Relaxed structures: amorphous Si18As7Se40.5S34.5

A learned potential made each cell by melting and quenching, and set its density. DFT then relaxed only the atoms.

A cell of the glass (As6S27Se32Si14), relaxed in r2SCAN-D3:
79
Lattice="13.5409 0 0 0 13.5409 0 0 0 13.5409" pbc="T T T"
S 12.377 10.984 0.448
Se 4.923 9.036 0.461
S 2.079 4.529 0.729
Se 4.523 2.218 1.027
Si 4.573 11.173 1.194
Se 10.806 10.222 1.819
Se 2.481 11.738 1.837
Se 9.38 0.25 1.86
S 11.509 1.18 2.088
Si 2.822 3.173 2.203
Si 5.995 9.076 2.461
S 8.001 8.392 2.551
S 1.237 1.91 2.813
Se 11.23 3.131 2.923
S 5.907 11.172 2.892
Se 7.893 1.321 3.223
Se 7.801 4.906 3.192
Si 7.179 6.958 3.933
Se 3.97 4.066 3.955
Se 5.02 7.666 3.96
Se 11.475 10.579 3.994
As 3.074 11.801 4.217
S 0.715 5.266 4.423
Se 4.157 0.416 4.481
Se 11.081 6.171 4.519
Si 2.009 1.116 4.653
S 10.937 12.695 4.804
Se 0.946 12.696 4.994
S 7.569 0.19 5.124
Se 11.701 2.637 5.224
As 9.076 5.027 5.257
Si 2.28 4.291 5.452
As 12.533 4.803 5.846
S 7.95 6.89 5.898
S 6.435 3.357 6.211
Se 7.511 10.085 6.207
S 1.733 2.425 6.345
As 8.123 1.824 6.595
S 11.377 12.491 6.735
Se 5.615 11.293 6.879
Se 3.374 5.534 7.049
S 10.568 9.103 7.594
Si 8.964 10.462 7.924
S 9.666 12.492 8.008
As 5.364 2.883 8.13
Se 4.351 9.762 8.144
Se 0.417 7.731 8.269
Se 6.862 0.995 8.466
S 10.778 5.842 8.721
Si 1.914 6.066 8.714
Si 10.074 7.789 9.237
S 0.53 4.536 9.353
Se 6.34 4.729 9.41
Se 3.356 13.148 9.385
Si 12.762 6.216 9.504
Se 7.804 7.896 9.553
Se 13.333 11.527 9.812
S 8.153 10.096 9.876
As 4.644 11.198 10.073
Se 11.775 1.215 10.31
Se 3.274 6.852 10.367
Si 1.806 12.145 10.697
Si 4.603 5.032 10.835
Se 11.227 8.544 11.09
S 3.425 3.273 11.169
S 2.879 10.422 11.316
Se 7.74 13.414 11.29
Si 12.76 13.028 11.42
S 12.467 6.739 11.537
S 8.735 3.459 11.622
S 12.09 2.888 11.742
Se 7.188 2.053 12.162
S 1.123 13.431 12.281
S 5.281 5.381 12.834
S 11.301 12.433 12.871
Se 10.369 2.929 13.072
Si 3.81 3.865 13.196
Se 7.397 12.16 13.198
S 5.186 12.612 13.31

A cell of the glass (As6S28Se33Si15), relaxed in r2SCAN-D3:
82
Lattice="13.7067 0 0 0 13.7067 0 0 0 13.7067" pbc="T T T"
S 2.304 8.437 0.155
S 5.862 10.158 0.266
S 4.252 11.044 1.219
S 5.499 0.621 1.5
Si 3.409 1.13 1.512
Se 12.984 11.274 1.537
S 8.753 2.515 1.726
Se 10.832 7.823 1.751
Si 3.373 9.178 1.871
Se 6.837 9.294 2.023
As 13.632 8.955 2.27
S 2.218 13.261 2.327
Se 2.979 3.13 2.548
Se 5.075 7.781 2.571
S 11.528 0.565 2.789
S 11.503 6.13 2.852
S 8.136 5.61 3.179
Si 9.577 1.255 3.256
Se 13.584 6.276 3.397
Si 6.156 0.653 3.537
Si 8.12 3.512 3.503
Se 0.887 2.615 3.584
Se 1.907 9.586 3.57
Se 8.154 13.214 3.605
S 12.092 9.523 3.923
Si 1.695 0.569 4.117
Se 6.101 2.805 4.314
S 12.333 0.905 4.724
S 8.392 8.409 4.881
Se 4.892 13.035 4.926
Se 9.723 2.778 4.973
S 0.05 13.188 5.035
As 8.598 6.184 5.339
Se 12.057 7.924 5.45
S 3.318 0.781 5.507
S 6.521 5.629 6.105
Se 5.099 9.027 6.55
Si 8.887 9.133 6.838
S 8.022 11.079 6.777
Se 11.149 9.327 7.188
Se 1.787 8.506 7.333
S 13.447 3.253 7.367
Si 6.225 7.252 7.413
S 9.408 0.2 7.984
S 13.372 5.216 8.037
As 7.934 1.894 8.129
S 2.321 12.152 8.095
S 8.111 7.775 8.314
Si 3.83 8.409 8.331
Se 5.869 0.706 8.476
Si 8.419 12.107 8.629
S 12.98 0.151 8.829
S 4.793 6.545 8.817
Se 0.419 9.188 9.14
Si 13.575 2.153 9.213
Si 1.282 13.425 9.45
Se 2.094 1.825 9.659
Se 1.075 5.474 9.747
Si 2.003 10.736 9.674
Se 6.571 12.651 9.841
Se 9.635 10.758 9.998
S 8.598 2.549 10.209
Se 11.232 6.522 10.196
Se 3.887 9.608 10.252
As 6.764 3.771 10.654
Se 12.309 2.939 10.92
Si 12.857 5.156 10.976
Se 1.345 12.122 11.344
Se 8.063 5.539 11.844
Se 12.791 9.3 12.1
As 9.435 12.113 12.051
Se 4.905 6.605 12.279
S 11.583 12.742 12.404
Se 6.207 2.422 12.522
As 11.374 7.38 12.49
S 4.124 3.101 12.881
Se 2.925 1.241 12.985
S 12.921 5.798 13.017
Si 11.759 10.865 13.415
Se 2.956 6.331 13.455
S 9.657 10.422 13.569
Se 6.745 5.92 13.694

A cell of the glass (As6S28Se33Si14), relaxed in r2SCAN-D3:
81
Lattice="13.6584 0 0 0 13.6584 0 0 0 13.6584" pbc="T T T"
S 8.698 4.128 0.024
As 12.868 2.367 0.123
Se 8.561 11.776 0.054
S 6.041 8.661 0.484
S 12.033 4.355 0.934
S 7.73 7.714 1.21
S 10.223 12.212 1.382
Se 10.879 10.094 1.862
S 4.458 3.617 1.991
S 12.816 1.267 2.093
S 3.335 5.402 2.104
Se 2.119 12.904 2.084
S 5.618 11.463 2.349
Si 5.21 9.37 2.352
Se 1.309 1.421 2.548
Se 2.982 9.023 2.584
Se 8.76 8.895 2.668
Se 1.708 5.022 3.504
Se 13.31 8.305 3.848
S 10.507 5.936 3.94
S 5.978 8.301 4.015
Si 11.87 10.047 4.062
S 8.909 1.389 4.314
Si 5.672 11.876 4.453
Se 12.77 12.059 4.505
Se 5.35 0.447 4.817
As 3.851 8.641 4.832
Si 11.563 7.407 5.032
Se 7.862 11.668 5.117
S 11.823 2.983 5.448
S 10.468 9.222 5.43
Si 7.52 0.23 5.464
Se 3.385 4.467 5.514
Se 4.072 10.881 5.738
Si 10.836 4.852 5.758
Si 9.884 2.271 5.996
Se 0.122 11.139 6.501
Se 8.913 4.192 6.742
S 11.975 6.333 6.812
As 1.713 5.344 6.997
S 2.16 1.5 7.098
S 5.122 3.479 7.128
Se 2.242 7.798 7.319
S 7.659 0.801 7.524
Se 9.896 0.707 7.661
Si 3.564 2.721 8.232
S 7.755 9.95 8.171
Se 13.263 12.672 8.158
As 9.864 10.843 8.345
As 1.875 13.509 8.606
Se 5.426 7.229 8.718
Se 2.386 4.48 9.131
Se 7.567 6.5 9.413
Se 1.076 8.295 9.391
Se 10.698 8.81 9.394
Si 8.429 8.591 9.65
S 4.462 1.552 9.847
Se 2.066 10.222 10.055
Se 9.629 12.289 10.284
S 1.02 0.974 10.422
Se 8.218 2.6 10.707
Se 4.236 7.47 10.763
S 11.237 4.527 11.144
S 4.054 9.557 11.156
Si 2.951 1.145 11.299
S 7.961 9.27 11.623
As 9.781 10.573 11.941
Se 0.726 5.65 12.034
Si 9.874 3.209 12.151
Se 3.67 12.807 12.194
S 5.447 4.609 12.358
Si 7.089 3.274 12.566
Se 13.099 8.757 12.652
S 2.613 2.586 12.838
Si 12.24 5.465 12.798
Se 10.886 1.306 12.877
S 11.427 7.407 13.312
S 6.084 1.632 13.519
Se 1.186 7.452 13.482
Se 1.752 12.377 13.515
Si 4.541 3.101 13.586

A cell of the glass (As6S28Se33Si15), relaxed in r2SCAN-D3:
82
Lattice="13.7067 0 0 0 13.7067 0 0 0 13.7067" pbc="T T T"
Se 6.324 11.774 0.157
Si 13.03 0.992 0.322
Se 7.155 3.572 0.273
As 5.672 5.446 0.424
Se 11.891 7.012 0.421
S 8.972 0.465 0.631
S 1.128 13.615 0.695
Se 8.284 6.882 1.286
S 10.819 3.348 1.395
S 4.277 1.742 1.83
S 7.202 8.766 1.799
Se 12.741 10.602 1.783
Se 1.621 4.259 2.19
Si 0.616 12.203 2.214
Se 11.999 1.608 2.278
Se 10.382 6.845 2.269
Se 2.177 7.833 2.403
Se 2.685 11.325 2.533
Si 3.723 3.548 2.82
Se 5.168 5.284 2.814
Se 9.62 12.042 3.521
Si 11.817 11.466 3.688
As 1.669 5.987 3.863
S 13.134 6.483 3.961
As 1.967 9.593 4.046
Se 13.335 13.162 4.045
S 10.02 3.65 4.541
Se 2.092 1.584 4.909
S 3.685 3.159 4.923
Se 9.004 1.788 5.042
S 3.952 9.597 5.156
S 11.726 10.216 5.404
Si 9.679 10.869 5.471
S 11.818 3.526 5.639
Se 3.187 13.381 5.674
Si 12.493 5.547 5.766
S 8.305 9.274 5.753
Se 7.045 2.394 6.242
S 11.016 6.924 6.482
S 0.523 5.362 6.973
Se 4.047 6.362 6.995
Se 3.228 8.543 6.965
S 9.12 12.093 7.141
Se 7.772 5.71 7.466
As 8.115 10.181 7.863
Se 2.375 13.058 7.865
Se 7.827 3.467 8.147
S 3.546 2.806 8.209
Se 5.863 6.528 8.517
Si 11.498 6.922 8.56
S 0.02 2.311 8.724
Si 13.529 4.419 8.778
S 10.09 9.738 8.921
Se 5.905 0.086 8.984
Si 3.742 0.818 8.959
Se 13.418 8.088 8.954
S 11.531 4.902 9.279
Si 1.92 2.792 9.609
S 9.92 7.818 9.702
Se 4.458 10.638 9.861
Se 1.47 4.917 10.284
S 5.466 12.479 10.705
S 3.714 7.519 10.825
Se 2.674 1.118 10.983
Se 12.792 8.732 11.203
S 8.844 13.2 11.261
Si 4.9 9.137 11.518
S 10.174 2.675 11.675
Se 7.112 8.65 11.77
Se 0.981 9.915 11.79
Si 10.06 0.733 12.5
S 11.03 5.669 12.621
As 2.333 8.086 12.596
S 11.943 13.439 12.688
Se 13.639 2.907 12.933
Se 3.972 4.224 12.913
Si 11.482 3.623 13.126
Si 8.404 12.447 13.229
S 3.929 9.508 13.386
As 5.188 2.243 13.499
S 9.489 10.613 13.507
Si 7.519 9.827 13.695

A cell of the glass (As4S28Se33Si15), relaxed in r2SCAN-D3:
80
Lattice="13.6058 0 0 0 13.6058 0 0 0 13.6058" pbc="T T T"
S 6.412 2.408 0.047
As 13.57 11.928 0.093
Se 1.98 4.503 0.494
Si 11.681 9.123 0.529
Se 8.306 1.107 0.605
Se 9.466 9.7 0.584
S 6.866 6.712 0.979
Se 10.145 5.913 1.081
Se 4.51 13.491 1.415
S 5.143 2.145 1.515
Se 12.098 7.13 1.583
S 13.014 10.337 1.657
Se 3.172 10.456 1.69
Se 0.855 13.515 1.714
Si 12.269 0.44 1.854
S 11.807 2.494 2.171
Si 8.556 7.01 2.287
Se 5.394 5.753 2.388
S 1.37 3.771 2.551
Se 7.896 0.534 2.747
S 9.073 9.038 2.676
Se 1.671 7.367 3.161
Se 3.346 9.003 3.463
S 11.342 13.212 3.608
S 2.922 4.144 3.821
Si 10.947 1.658 3.955
Se 8.764 2.235 4.174
S 5.961 6.846 4.187
As 3.666 2.079 4.438
Se 8.084 6.162 4.382
Se 12.806 5.811 4.956
Si 0.47 7.693 5.074
S 12.942 9.495 5.178
Se 5.67 3 5.414
Se 11.96 2.162 5.947
Se 0.225 12.815 6.084
S 2.018 11.514 6.347
Se 2.61 1.866 6.619
Se 10.456 3.836 6.697
Si 0.731 9.864 6.747
S 1.73 7.98 6.792
Si 12.172 5.305 7.078
S 10.561 11.933 7.247
Si 4.456 2.966 7.342
As 6.88 0.393 7.826
Si 12.587 12.161 7.906
Se 3.772 5.021 8.102
Se 0.143 4.31 8.392
S 11.54 6.875 8.376
Se 8.98 1.339 8.636
S 7.533 5.16 8.626
Se 8.451 9.298 8.569
S 13.424 10.346 8.634
Si 10.257 13.121 9.001
Se 5.538 1.967 9.055
Si 5.556 5.654 9.332
S 12.287 0.015 9.447
Se 6.139 12.333 9.389
S 5.312 7.759 9.569
Si 12.944 5.969 9.742
Si 7.881 11.012 9.954
S 1.016 7.192 10.217
Si 7.267 8.324 10.261
Se 10.75 3.544 10.605
S 9.572 12.046 10.716
Si 7.734 5.104 10.766
S 5.682 4.803 11.292
Se 2.963 2.107 11.434
S 8.479 6.984 11.406
S 6.968 9.983 11.571
S 8.859 3.587 11.733
Se 12.073 5.197 11.694
Se 12.199 9.254 11.901
Se 2.358 9.777 11.863
S 2.919 13.553 11.927
As 0.686 8.069 12.289
S 1.331 3.09 12.561
S 4.677 13.111 12.9
Se 3.903 9.126 13.446
Se 11.504 13.207 13.506

A cell of the glass (As6S28Se32Si14), relaxed in r2SCAN-D3:
80
Lattice="13.596 0 0 0 13.596 0 0 0 13.596" pbc="T T T"
As 5.989 9.386 0.146
Se 6.508 3.985 0.28
Si 11.605 11 0.283
S 3.95 10.454 0.501
S 8.189 2.858 1.093
S 0.013 0.655 1.272
Se 7.443 10.908 1.27
Se 6.05 12.826 1.274
Se 7.905 6.964 1.571
S 0.315 7.429 1.569
Si 11.734 13.299 1.607
Se 1.86 4.055 1.785
Se 10.157 6.43 1.91
Se 3.868 7.1 1.94
S 4.337 11.722 2.058
S 11.862 11.322 2.365
Si 1.826 6.234 2.468
S 4.713 1.955 2.824
S 10.491 0.828 2.899
S 12.067 3.919 2.956
Si 3.552 3.697 3.243
Se 8.254 3.376 3.27
Se 4.926 5.53 3.343
Se 0.439 0.921 3.446
Si 10.104 4.695 3.414
Si 0.301 8.176 3.605
Se 1.657 10.006 3.602
Si 12.037 1.955 3.824
S 11.886 8.38 4.224
Se 6.199 9.169 4.313
S 1.351 6.529 4.522
S 8.345 9.071 4.837
Se 7.991 12.721 4.803
Si 4.562 1.646 4.95
Se 2.906 3.144 5.379
Se 0.733 11.163 5.442
S 4.414 13.16 5.364
S 9.981 5.094 5.518
Si 8.641 10.88 5.963
Se 11.771 2.034 6.07
As 12.098 4.45 6.116
Se 5.072 8.105 6.095
Se 10.881 11.321 6.104
Se 6.402 2.167 6.191
Se 6.196 6.07 6.248
Si 11.84 9.241 6.216
Si 6.387 13.488 6.206
Se 0.364 9.466 7.05
S 10.54 7.942 7.311
Se 7.334 10.597 7.824
As 1.206 1.446 8.003
Se 1.655 5.468 8.051
S 7.406 6.39 8.101
S 3.422 10.769 8.081
Se 6.858 12.855 8.333
S 11.67 4.513 8.371
Se 0.335 12.826 8.374
S 3.304 0.789 8.688
Si 2.497 12.456 9.033
As 11.726 7.588 9.215
Se 8.155 3.169 9.344
Si 0.045 4.394 9.264
Se 6.575 4.93 9.502
S 0.44 2.408 9.915
Si 3.253 9.903 10.045
S 11.49 9.648 10.11
As 2.306 6.429 10.212
S 1.553 8.579 10.208
S 4.925 8.681 10.601
Se 9.983 6.786 10.78
Se 0.294 5.553 11.229
Se 2.784 11.792 11.197
S 9.047 3.284 11.32
Se 10.771 4.693 11.495
Se 6.416 10.073 11.464
As 12.157 8.767 12.108
S 13.404 10.501 12.893
S 7.411 5.919 13.287
S 10.877 12.946 13.296
S 10.359 9.378 13.381
